Relaxed structures: amorphous SiO2/HfO2 with an oxide layer of 75% Dy and 25% Te

Each slab has the added oxide between SiO2 below and HfO2 above. Learned potentials melted, quenched and relaxed it. DFT then relaxed only its middle, for up to 12 steps.

A slab (Dy6Hf24O109Si24Te2), relaxed in r2SCAN:
165
Lattice="10.5 0 0 0 10.5 0 0 0 29" pbc="T T F"
O 4.05 3.231 5.003
O 6.595 4.036 5.076
O 1.349 4.02 5.256
O 7.47 6.649 5.266
O 6.12 1.372 5.413
O 5.039 7.69 5.421
O 3.249 5.728 5.486
Si 5.555 2.891 5.588
O 6.96 9.418 5.623
Si 2.902 4.169 5.736
O 9.084 4.483 5.674
Si 7.578 5.099 5.84
Si 6.583 7.89 5.903
O 8.576 0.774 6.094
Si 0.034 3.964 6.24
Si 7.029 0.372 6.349
Si 3.808 7.034 6.25
O 2.605 8.134 6.36
O 0.008 2.388 6.628
O 0.534 10.145 6.592
Si 9.966 0.881 6.905
O 5.448 2.96 7.194
Si 1.488 8.949 7.246
O 2.979 3.756 7.327
O 0.316 5.029 7.432
O 6.995 5.216 7.375
O 6.71 7.757 7.527
O 4.504 6.445 7.624
O 0.514 7.755 7.802
O 6.599 0.377 7.973
Si 6.077 6.374 8.094
Si 4.164 3.02 8.151
O 2.411 9.719 8.331
O 9.461 0.794 8.434
Si 0.559 6.25 8.443
O 3.743 1.508 8.56
Si 7.867 0.792 9.027
O 2.071 6.152 9.03
Si 3.309 0.163 9.357
O 4.405 3.971 9.396
O 7.881 2.341 9.555
O 6.054 5.97 9.691
O 10.036 6.131 9.7
O 4.689 10.019 9.944
O 7.359 10.346 10.247
Si 4.876 5.094 10.417
Si 2.272 6.476 10.602
O 2.465 0.63 10.665
Si 8.512 2.8 10.988
O 9.727 3.859 10.958
O 3.816 6.183 10.966
Si 5.896 10.375 11.014
Si 10.234 5.388 11.142
O 1.737 7.861 11.108
O 1.403 5.21 11.329
O 5.683 1.451 11.561
O 7.313 3.567 11.729
O 8.882 1.458 11.796
O 4.893 4.134 11.756
Si 5.915 2.913 12.202
O 5.877 9.364 12.234
Si 2.332 0.796 12.276
O 9.717 6.269 12.371
O 0.788 1.257 12.489
Si 9.826 0.724 12.892
O 3.196 1.954 13.025
O 9.767 9.642 13.045
Dy 2.52 4.104 13.099
Dy 1.05 8.357 13.062
O 2.627 9.939 13.118
O 2.178 6.43 13.695
O 5.852 3.065 13.806
O 6.328 5.821 13.824
Dy 5.601 8.02 13.858
Dy 8.613 6.161 14.241
O 0.881 3.466 14.285
O 9.269 1.277 14.374
O 8.695 3.97 14.497
Si 5.545 4.568 14.471
O 3.956 4.759 14.525
O 7.555 8.126 14.7
Dy 3.473 0.621 15.1
Te 9.949 2.916 15.328
O 1.649 8.353 15.329
O 5.389 9.744 15.319
Dy 7.795 10.127 15.495
O 10.358 6.168 15.573
Te 2.364 6.584 15.566
O 1.383 0.559 15.661
O 4.157 7.424 15.674
O 6.132 4.343 15.994
O 4.429 2.217 16.174
O 7.036 1.728 16.584
Si 5.816 2.842 16.593
O 9.476 9.535 16.84
Hf 0.988 9.628 16.873
Hf 5.029 8.691 17.125
O 3.324 9.861 17.234
Hf 10.141 5.679 17.505
O 8.624 4.39 17.568
O 6.81 9.722 17.57
O 1.069 4.225 17.736
O 8.485 6.926 17.865
O 1.113 7.532 17.88
O 5.892 7.015 18.027
O 5.959 3.286 18.194
Hf 7.058 5.329 18.349
O 1.293 0.262 18.613
Hf 6.866 1.22 18.63
Hf 8.417 8.766 18.607
O 8.67 0.46 19.059
O 4.941 1.067 19.131
O 4.529 8.776 19.182
Hf 3.279 10.449 19.224
Hf 1.236 3.98 19.649
O 10.407 5.666 19.605
O 5.07 5.17 19.722
Hf 1.013 7.339 19.849
O 10.061 8.846 19.789
Hf 10.362 0.487 20.062
O 0.139 2.383 20.133
O 2.911 2.537 20.064
Hf 4.941 3.248 20.118
Hf 5.57 7.271 20.105
O 7.357 5.903 20.189
O 7.121 8.745 20.155
O 6.876 2.31 20.313
O 2.311 5.704 20.299
O 2.243 9.064 20.331
O 3.844 0.394 21.887
O 9.093 0.395 21.88
O 3.841 3.891 21.887
O 9.091 3.892 21.882
O 3.839 7.389 21.881
O 9.088 7.39 21.875
O 1.314 0.394 22.081
O 6.561 0.39 22.077
O 1.311 3.892 22.081
O 6.56 3.889 22.08
O 1.308 7.392 22.07
O 6.559 7.391 22.07
Hf 2.428 2.143 22.371
Hf 7.677 2.141 22.364
Hf 2.425 5.643 22.365
Hf 7.675 5.641 22.359
Hf 2.425 9.141 22.362
Hf 7.675 9.14 22.357
Hf 5.09 0.388 23.471
Hf 10.338 0.39 23.468
Hf 5.089 3.89 23.472
Hf 10.336 3.891 23.47
Hf 5.088 7.389 23.465
Hf 10.336 7.391 23.462
O 9.039 2.143 23.842
O 3.789 5.644 23.842
O 9.038 5.646 23.838
O 3.791 9.139 23.837
O 9.04 9.142 23.832
O 0.982 2.142 23.895
O 3.791 2.144 23.851
O 6.234 2.138 23.891
O 0.981 5.644 23.889
O 6.233 5.642 23.887
O 0.983 9.138 23.887
O 6.234 9.137 23.887

A slab (Dy6Hf24O109Si24Te2), relaxed in r2SCAN:
165
Lattice="10.5 0 0 0 10.5 0 0 0 29" pbc="T T F"
O 5.556 5.339 5.037
O 2.915 6.08 5.064
O 3.831 10.454 5.076
O 4.749 7.971 5.157
O 6.627 9.704 5.18
O 1.243 9.675 5.311
Si 4.431 6.442 5.542
O 7.293 3.114 5.589
O 9.223 9.119 5.579
Si 5.069 9.499 5.616
O 1.045 4.351 5.697
O 0.517 7.113 5.696
Si 2.395 0.167 5.874
O 1.891 1.73 5.929
O 9.864 2.401 6
Si 6.113 4.17 6.035
Si 1.555 5.878 5.953
Si 0.204 8.68 6.087
Si 7.862 9.688 6.257
Si 0.844 2.901 6.434
O 4.822 3.277 6.508
Si 8.362 2.306 6.566
O 8.015 0.734 6.745
O 4.457 6.346 7.156
O 5.171 9.845 7.215
O 6.718 4.893 7.374
O 2.683 10.059 7.361
O 1.917 5.953 7.534
O 7.599 8.615 7.472
O 0.293 8.938 7.694
O 8.348 3.036 8.037
O 0.941 3.118 8.047
Si 4.509 2.993 8.087
Si 3.371 5.82 8.219
Si 4.021 10.445 8.197
O 3.85 1.557 8.286
Si 7.117 3.914 8.618
O 3.652 4.265 8.636
O 5.903 2.864 8.865
Si 7.757 8.442 9.057
O 10.235 5.024 9.297
Si 10.483 9.144 9.27
Si 0.387 3.542 9.488
O 8.898 9.488 9.488
O 3.57 6.653 9.584
O 8.341 6.979 9.598
O 6.327 8.712 9.718
O 4.123 9.908 9.684
O 0.283 7.666 9.902
O 7.355 4.649 9.998
O 10.024 2.335 10.144
Si 9.826 6.368 10.108
O 0.65 10.378 10.07
O 1.644 3.711 10.56
Si 5.205 9.288 10.724
Si 10.41 1.013 11.051
Si 3.654 6.778 11.197
Dy 6.911 6.06 11.531
O 4.309 8.219 11.519
O 5.633 0.061 11.733
O 3.694 2.111 11.705
O 9.855 5.896 11.674
Si 2.202 2.727 11.766
O 2.149 6.649 11.756
O 9.199 0.503 11.929
O 4.668 5.701 11.916
O 6.937 8.13 11.939
O 1.134 1.547 12.018
Hf 1.077 5.53 12.864
Dy 7.756 9.735 12.939
O 2.136 3.816 13.014
Te 4.455 0.784 13.118
O 7.028 4.937 13.476
O 9.136 8.347 13.843
O 5.111 2.406 13.876
Dy 4.524 4.728 13.949
Te 8.597 4.096 13.98
O 9.886 5.665 14.313
O 2.52 5.938 14.313
O 3.26 8.563 14.31
O 5.955 10.465 14.382
Si 9.694 7.334 14.946
Si 2.388 7.434 15.033
O 0.782 7.628 15.156
O 5.417 6.407 15.457
O 8.12 3.452 15.652
Dy 4.86 8.768 15.762
O 5.102 3.952 16.032
Dy 5.668 1.776 16.142
O 8.771 7.216 16.225
O 4.105 0.277 16.416
O 3.12 7.323 16.452
Si 5.621 5.378 16.677
O 6.984 5.358 17.567
O 7.171 1.675 17.791
O 2.116 2.05 18.048
Dy 8.567 3.676 18.045
O 4.598 5.531 18.013
O 4.695 8.741 18.044
O 7.324 9.073 17.969
O 9.802 1.797 18.059
O 4.635 2.187 18.134
O 9.733 5.563 18.126
O 9.855 9.058 18.138
O 2.084 5.417 18.172
Hf 8.664 7.362 18.223
O 2.174 9.07 18.186
Hf 3.258 0.3 18.321
Hf 8.547 0.191 18.486
Hf 3.166 7.259 18.47
Hf 3.156 3.73 18.562
Hf 0.626 1.989 19.606
Hf 5.98 1.951 19.617
Hf 0.579 5.471 19.628
O 7.088 7.125 19.606
Hf 5.975 8.923 19.565
O 7.027 3.704 19.658
Hf 5.959 5.444 19.651
Hf 0.717 9.037 19.654
O 4.553 0.212 19.937
O 7.09 0.226 19.925
O 1.786 0.314 19.877
O 1.742 7.244 19.897
O 1.791 3.696 19.983
O 9.789 3.706 20.023
O 9.768 0.228 20.123
O 4.506 3.83 20.096
O 4.553 7.172 20.082
O 9.76 7.279 20.054
O 0.422 1.981 21.737
O 5.672 1.981 21.735
O 0.423 5.481 21.739
O 5.673 5.483 21.737
O 0.426 8.976 21.742
O 5.674 8.979 21.738
O 3.146 1.989 21.931
O 8.395 1.98 21.929
O 3.144 5.492 21.933
O 8.396 5.484 21.933
O 3.146 8.987 21.933
O 8.397 8.981 21.932
Hf 4.261 0.237 22.219
Hf 9.511 0.232 22.22
Hf 4.26 3.74 22.219
Hf 9.511 3.732 22.22
Hf 4.263 7.238 22.221
Hf 9.514 7.233 22.224
Hf 1.675 1.987 23.321
Hf 6.923 1.98 23.32
Hf 1.675 5.488 23.325
Hf 6.926 5.482 23.322
Hf 1.678 8.985 23.326
Hf 6.926 8.981 23.322
O 0.38 0.237 23.695
O 2.821 0.239 23.744
O 5.628 0.235 23.694
O 8.07 0.231 23.744
O 0.379 3.738 23.695
O 2.821 3.739 23.745
O 5.629 3.736 23.693
O 8.07 3.73 23.743
O 0.384 7.232 23.7
O 5.633 7.233 23.695
O 2.827 7.24 23.752
O 8.075 7.233 23.75

A slab (Dy6Hf24O109Si24Te2), relaxed in r2SCAN:
165
Lattice="10.5 0 0 0 10.5 0 0 0 29" pbc="T T F"
O 7.792 6.409 5.153
O 9.318 0.576 5.266
O 4.4 3.028 5.343
O 6.5 4.325 5.306
O 5.131 6.697 5.261
O 0.735 9.336 5.29
O 9.634 3.344 5.436
O 1.735 3.892 5.528
O 2.828 7.731 5.55
O 7.236 1.981 5.591
O 10.344 5.91 5.644
Si 6.416 5.857 5.727
Si 8.843 1.992 5.926
Si 5.953 2.95 5.907
O 9.013 8.357 5.906
Si 0.259 4.372 6.047
Si 9.833 9.723 6.003
Si 9.035 6.769 6.108
Si 2.049 9.017 6.148
Si 3.193 3.701 6.256
O 2.794 10.474 6.255
Si 3.943 6.858 6.363
O 3.531 5.275 6.737
O 3.059 2.506 7.378
O 6.294 5.914 7.357
O 9.304 1.963 7.495
O 5.747 2.725 7.496
Si 2.815 0.906 7.608
O 4.352 7.884 7.599
O 1.593 8.544 7.63
O 9.842 10.011 7.603
O 0.318 4.396 7.674
O 8.743 6.346 7.681
Si 10.226 0.905 8.329
O 1.346 0.961 8.299
O 3.918 0.04 8.493
Si 7.461 5.685 8.459
O 7.516 4.09 8.775
Si 4.182 8.882 8.855
Si 6.377 2.899 8.996
Si 1.5 7.934 9.11
Si 0.422 4.89 9.235
O 1.102 6.384 9.213
O 7.074 1.484 9.517
O 7.233 6.91 9.553
O 3.019 8.117 9.726
O 5.5 8.919 9.724
O 9.929 1.149 9.866
O 5.165 3.176 9.963
O 1.444 3.861 9.988
O 0.628 8.891 10.054
O 9.613 4.947 10.227
Si 6.819 8.238 10.407
O 7.758 9.577 10.538
Dy 4.174 1.474 10.835
Si 7.241 0.613 10.909
O 2.563 0.04 11.071
Si 1.375 9.569 11.363
Si 9.942 1.253 11.46
O 7.252 5.167 11.521
Si 1.589 3.457 11.572
O 4.632 5.901 11.581
Si 8.889 5.401 11.67
O 5.901 0.625 11.79
O 8.388 1.347 11.848
O 6.479 7.704 11.895
O 0.33 2.476 12.017
O 2.96 2.781 11.954
O 9.312 6.901 11.999
O 0.074 10.365 12.054
Si 6.088 6.129 12.164
Dy 2.767 6.486 12.323
O 1.363 4.81 12.455
O 1.584 8.382 12.451
O 9.093 4.419 12.974
Dy 9.917 8.455 13.334
O 6.193 5.794 13.775
O 8.082 9.468 13.773
Dy 7.317 3.745 14.253
O 3.305 6.119 14.296
Dy 0.264 4.35 14.378
O 7.217 1.59 14.614
Te 6.717 10.308 14.635
O 10.35 6.779 14.72
Te 1.779 0.687 14.996
O 0.201 10.243 14.96
O 1.354 2.536 15.272
Hf 4.861 6.143 15.38
O 8.96 3.836 15.679
O 5.879 4.309 15.874
O 5.21 8.026 15.886
Si 0.794 6.847 16.013
O 1.869 8.026 16.06
O 1.229 5.303 16.212
O 7.371 9.735 16.424
O 2.283 0.275 16.805
O 4.14 5.555 17.262
O 10.433 7.31 17.423
O 0.015 2.127 17.584
O 6.987 2.228 17.563
Hf 8.803 3.28 17.567
Dy 1.696 3.635 17.556
O 7.16 7.343 17.597
O 3.727 2.718 17.696
Hf 8.687 8.72 17.744
Hf 5.584 8.759 17.686
Hf 5.441 3.858 17.784
Hf 1.772 9.004 17.841
O 3.645 8.239 18.058
O 7.41 4.603 18.301
O 10.304 9.819 18.263
O 5.117 0.121 18.432
O 10.067 4.575 18.482
O 7.543 9.715 18.952
Hf 3.589 1.291 19.118
O 2.028 5.256 19.069
Hf 3.65 6.436 19.08
Hf 0.261 1.063 19.215
Hf 6.914 1.095 19.18
Hf 0.237 6.236 19.234
Hf 7.011 6.256 19.276
O 2.081 10.445 19.306
O 5.24 5.145 19.435
O 8.813 2.01 19.58
O 1.806 2.427 19.63
O 8.888 7.349 19.593
O 1.718 7.706 19.605
O 5.49 7.685 19.606
O 5.353 2.365 19.715
O 0.1 1.191 21.321
O 3.598 1.192 21.321
O 7.099 1.192 21.322
O 0.1 6.442 21.313
O 3.601 6.443 21.313
O 7.102 6.443 21.314
O 0.101 3.718 21.511
O 3.597 3.717 21.508
O 7.099 3.719 21.51
O 0.1 8.969 21.51
O 3.605 8.971 21.509
O 7.104 8.972 21.507
Hf 1.849 2.6 21.803
Hf 5.348 2.603 21.8
Hf 8.849 2.603 21.802
Hf 1.853 7.855 21.793
Hf 5.354 7.855 21.794
Hf 8.851 7.854 21.796
Hf 0.102 5.19 22.898
Hf 3.599 5.191 22.896
Hf 7.1 5.191 22.898
Hf 0.101 10.438 22.904
Hf 3.603 10.438 22.903
Hf 7.102 10.438 22.904
O 1.848 1.231 23.279
O 5.346 1.235 23.276
O 8.852 1.233 23.276
O 1.851 4.041 23.328
O 5.348 4.045 23.322
O 8.849 4.043 23.325
O 1.849 6.483 23.266
O 5.351 6.486 23.268
O 8.853 6.484 23.27
O 1.853 9.289 23.323
O 5.355 9.291 23.325
O 8.849 9.29 23.328

A slab (Dy6Hf24O109Si24Te2), relaxed in r2SCAN:
165
Lattice="10.5 0 0 0 10.5 0 0 0 29" pbc="T T F"
O 3.676 7.601 5.055
O 3.082 10.198 5.189
O 2.661 4.949 5.346
O 5.307 5.463 5.271
O 2.122 2.226 5.352
O 0.123 4.007 5.547
O 5.762 9.239 5.562
Si 3.829 6.07 5.652
Si 4.127 9.036 5.734
O 0.396 0.261 5.78
O 7.866 4.524 5.804
O 7.292 7.121 5.795
Si 1.979 0.696 5.928
O 8.884 2.026 5.905
Si 1.704 3.715 5.909
O 8.358 9.813 5.859
Si 9.169 3.607 6.229
Si 6.698 5.622 6.151
Si 7.172 8.71 6.228
Si 9.377 0.523 6.357
O 3.804 6.419 7.235
O 4.008 9.13 7.351
O 2.336 0.606 7.523
O 1.901 3.538 7.511
O 6.119 5.39 7.703
O 9.402 3.874 7.814
O 7.287 8.563 7.862
O 9.405 0.626 7.984
O 8.967 6.445 8.098
Si 3.455 10.267 8.347
Si 4.685 5.792 8.426
Si 9.754 5.168 8.719
O 0.86 5.498 8.772
Si 8.414 7.812 8.773
O 9.805 8.675 8.837
O 4.608 0.813 8.869
Si 2.015 4.318 8.895
O 3.574 4.769 9.096
Si 9.814 10.249 9.269
O 4.94 6.921 9.507
O 2.961 9.365 9.618
O 1.557 3.256 10.038
O 0.716 10.493 10.047
O 9.253 4.955 10.23
O 7.778 7.55 10.237
O 8.57 10.359 10.257
Si 4.966 1.407 10.403
O 8.838 2.394 10.469
O 4.691 2.982 10.74
O 6.484 1.167 10.837
Te 1.599 8.797 10.77
Si 4.47 7.022 11.048
Si 8.067 1.122 11.104
Si 9.082 3.77 11.301
O 2.919 7.397 11.287
O 4.019 0.581 11.432
Si 1.537 3.247 11.667
O 4.843 5.585 11.728
Si 7.11 7.751 11.726
O 5.484 8.09 11.665
Si 4.377 4.038 11.969
O 2.763 4.208 12.046
O 0.031 3.635 12.142
O 7.612 9.14 12.332
O 1.844 1.815 12.39
O 7.987 3.873 12.421
O 2.18 9.759 12.619
Si 3.04 0.734 12.686
O 8.578 0.912 12.653
O 7.289 6.565 12.748
O 10.228 9.287 12.808
Si 8.717 9.842 13.216
O 5.09 3.682 13.359
Si 0.969 9.345 13.88
O 3.686 1.08 14.097
Dy 5.838 5.898 14.165
Dy 8.918 3.509 14.323
O 1.662 4.27 14.43
O 1.384 7.916 14.431
O 3.654 6.233 14.638
O 0.861 0.13 14.842
O 8.57 9.649 14.771
O 9.66 5.499 14.941
Dy 5.578 2.423 15.12
O 7.679 1.872 15.217
Te 1.913 5.954 15.184
Dy 1.973 2.226 15.312
O 7.055 4.431 15.352
O 6.885 7.158 15.765
O 10.389 2.67 15.984
Dy 9.271 0.698 16.054
O 3.754 3.142 16.085
Hf 8.318 5.888 16.199
O 1.843 1.944 17.655
O 5.552 1.938 17.654
O 9.078 7.151 17.657
Dy 6.867 8.384 17.691
O 8.691 4.541 17.797
O 4.979 7.161 17.816
O 5.074 9.739 17.808
O 9.03 9.796 17.782
O 8.742 1.967 17.932
O 1.802 4.447 17.859
O 1.778 7.222 17.872
O 1.757 9.711 17.939
O 5.389 4.433 18.026
Hf 0.116 3.131 18.067
Hf 3.639 3.23 18.081
Hf 7.061 3.16 18.345
Hf 0.112 8.421 18.33
Hf 3.486 8.412 18.329
Hf 5.351 0.542 19.328
O 7.07 6.917 19.344
Hf 8.765 0.537 19.446
Hf 1.86 0.631 19.364
Hf 1.797 5.801 19.411
Hf 5.257 5.903 19.397
Hf 8.807 5.865 19.448
O 0.12 1.711 19.527
O 3.629 1.724 19.47
O 7.072 9.738 19.74
O 7.026 1.755 19.763
O 0.006 4.443 19.771
O 3.517 4.486 19.82
O 0.04 7 19.756
O 3.476 7.016 19.801
O 7.151 4.454 19.918
O 0.02 9.704 19.9
O 3.55 9.73 19.892
O 1.803 0.359 21.528
O 5.303 0.362 21.522
O 8.794 0.361 21.524
O 1.805 5.611 21.532
O 5.307 5.613 21.534
O 8.796 5.612 21.536
O 1.808 3.082 21.721
O 5.304 3.085 21.726
O 8.802 3.085 21.724
O 1.806 8.332 21.724
O 5.309 8.331 21.727
O 8.805 8.331 21.724
Hf 0.056 4.199 22.013
Hf 3.556 4.198 22.015
Hf 7.054 4.202 22.018
Hf 0.055 9.447 22.009
Hf 3.558 9.446 22.008
Hf 7.056 9.448 22.008
Hf 1.805 1.609 23.111
Hf 5.304 1.607 23.111
Hf 8.802 1.611 23.11
Hf 1.806 6.861 23.116
Hf 5.307 6.861 23.12
Hf 8.805 6.862 23.12
O 0.048 0.314 23.481
O 3.557 0.312 23.481
O 7.05 0.315 23.482
O 0.056 2.755 23.533
O 3.553 2.754 23.54
O 7.053 2.757 23.54
O 0.057 5.564 23.488
O 3.556 5.564 23.49
O 7.053 5.565 23.498
O 0.056 8.007 23.538
O 3.556 8.006 23.538
O 7.058 8.009 23.542

A slab (Dy6Hf24O109Si24Te2), relaxed in r2SCAN:
165
Lattice="10.5 0 0 0 10.5 0 0 0 29" pbc="T T F"
O 2.317 4.683 5.142
O 4.77 3.497 5.335
O 10.159 4.002 5.304
O 4.715 6.122 5.413
O 7.372 3.883 5.694
Si 3.841 4.795 5.734
O 1.594 2.268 5.916
Si 1.159 3.825 5.931
O 6.919 7.622 5.946
O 6.469 1.469 6.168
Si 6.066 3.047 6.218
O 2.811 0.039 6.288
Si 8.874 3.632 6.256
O 8.157 9.908 6.289
Si 5.41 7.195 6.423
O 8.982 2.022 6.549
O 4.389 8.449 6.491
O 9.612 7.793 6.703
Si 7.846 0.887 6.845
Si 8.081 8.376 6.83
Si 2.26 1.358 7.065
Si 3.17 9.232 7.181
O 3.602 4.779 7.333
O 1.856 8.238 7.348
O 1.033 4.197 7.517
O 8.996 4.578 7.579
O 5.712 3.369 7.79
Si 0.318 7.854 7.824
O 3.384 2.216 7.877
O 5.585 6.609 7.938
O 1.217 0.791 8.167
Si 4.162 3.597 8.276
O 7.768 0.681 8.431
Si 10.361 4.846 8.431
O 7.567 8.204 8.389
O 0.245 6.421 8.597
O 3.718 9.927 8.558
O 10.392 9.069 8.8
Si 6.678 7.001 9.068
Si 0.52 10.464 9.34
O 7.482 5.625 9.386
O 5.545 1.159 9.466
Si 7.097 1.432 9.715
O 10.33 3.863 9.778
O 3.853 4.048 9.762
Si 4.31 0.2 9.89
O 7.466 3.017 9.891
O 10.071 1.119 10.018
O 5.994 7.413 10.428
Si 7.246 4.508 10.524
O 1.511 9.954 10.511
O 3.344 1.308 10.571
Si 10.467 2.527 10.713
O 4.722 9.692 11.034
O 7.564 0.798 11.148
Si 4.229 4.532 11.255
O 5.831 4.597 11.289
O 1.343 2.456 11.498
O 3.584 5.962 11.644
O 8.316 4.887 11.661
Hf 4.618 7.862 11.769
Si 2.846 2.013 11.912
O 0.189 8.029 11.918
Si 1.326 9.171 11.899
O 9.366 2.573 12.052
O 3.671 3.379 12.263
O 2.661 8.385 12.317
O 0.332 4.842 12.478
Si 7.942 1.473 12.568
Si 9.389 4.232 12.641
Dy 1.652 6.423 12.99
O 0.787 10.234 13.063
O 2.92 1.091 13.243
O 7.05 2.523 13.306
O 5.435 7.732 13.444
O 8.283 0.239 13.581
Dy 9.451 8.718 13.616
O 8.961 4.27 14.168
O 8.201 7.141 14.249
Si 1.821 0.379 14.251
O 2.77 5.631 14.666
O 0.351 7.262 14.654
O 1.165 1.597 15.103
Dy 6.308 7.051 15.214
O 2.162 9.649 15.188
Dy 7.256 3.446 15.342
O 5.289 4.763 15.363
Hf 9.431 5.917 15.392
Te 3.502 4.204 15.536
Hf 7.857 0.22 15.698
O 9.445 9.54 15.727
O 8.975 1.864 16.047
O 6.252 1.6 16.11
O 6.495 9.092 16.139
O 7.653 5.478 16.156
O 0.089 4.279 16.285
Dy 0.774 8.76 16.68
Hf 0.351 2.117 16.825
O 9.907 6.761 17.195
O 3.194 4.915 17.285
O 1.526 0.349 17.684
O 7.577 0.158 17.84
O 7.479 3.435 17.802
Hf 0.869 5.319 17.836
O 1.842 7.115 17.787
Hf 6.205 1.808 18.089
O 1.486 3.293 18.095
O 6.685 7.117 18.051
Hf 6.075 9.096 18.104
Te 5.977 5.275 18.293
O 4.234 8.421 18.346
O 4.871 0.33 18.532
O 4.853 3.16 18.586
O 9.763 1.821 18.784
O 9.875 9.041 18.813
Hf 2.895 0.059 19.087
Dy 8.774 7.134 19.11
O 9.863 5.073 19.193
Hf 3.079 3.663 19.289
Hf 3.089 7.17 19.314
Hf 8.848 0.057 19.405
Hf 8.704 3.461 19.374
O 4.574 5.674 19.519
O 7.259 5.185 19.75
O 1.996 5.364 19.784
O 7.323 8.997 19.793
O 2.443 1.82 19.891
O 7.349 1.826 19.881
O 2.106 8.89 19.883
O 3.273 0.104 21.471
O 8.524 0.097 21.479
O 3.271 3.606 21.476
O 8.522 3.603 21.479
O 3.267 7.113 21.474
O 8.519 7.102 21.478
O 0.748 0.105 21.666
O 5.999 0.104 21.672
O 0.746 3.606 21.667
O 5.998 3.604 21.673
O 0.743 7.106 21.667
O 5.994 7.104 21.67
Hf 1.864 1.855 21.957
Hf 7.114 1.853 21.965
Hf 1.86 5.358 21.958
Hf 7.111 5.356 21.964
Hf 1.863 8.856 21.956
Hf 7.112 8.854 21.963
Hf 4.526 0.103 23.057
Hf 9.781 0.101 23.059
Hf 4.526 3.603 23.06
Hf 9.778 3.603 23.06
Hf 4.523 7.105 23.058
Hf 9.776 7.104 23.06
O 3.235 1.856 23.428
O 8.487 1.856 23.434
O 3.231 5.359 23.429
O 8.485 5.356 23.433
O 3.234 8.86 23.429
O 8.485 8.853 23.436
O 0.427 1.853 23.48
O 5.675 1.853 23.486
O 0.425 5.355 23.483
O 5.672 5.355 23.486
O 0.427 8.854 23.483
O 5.674 8.852 23.485
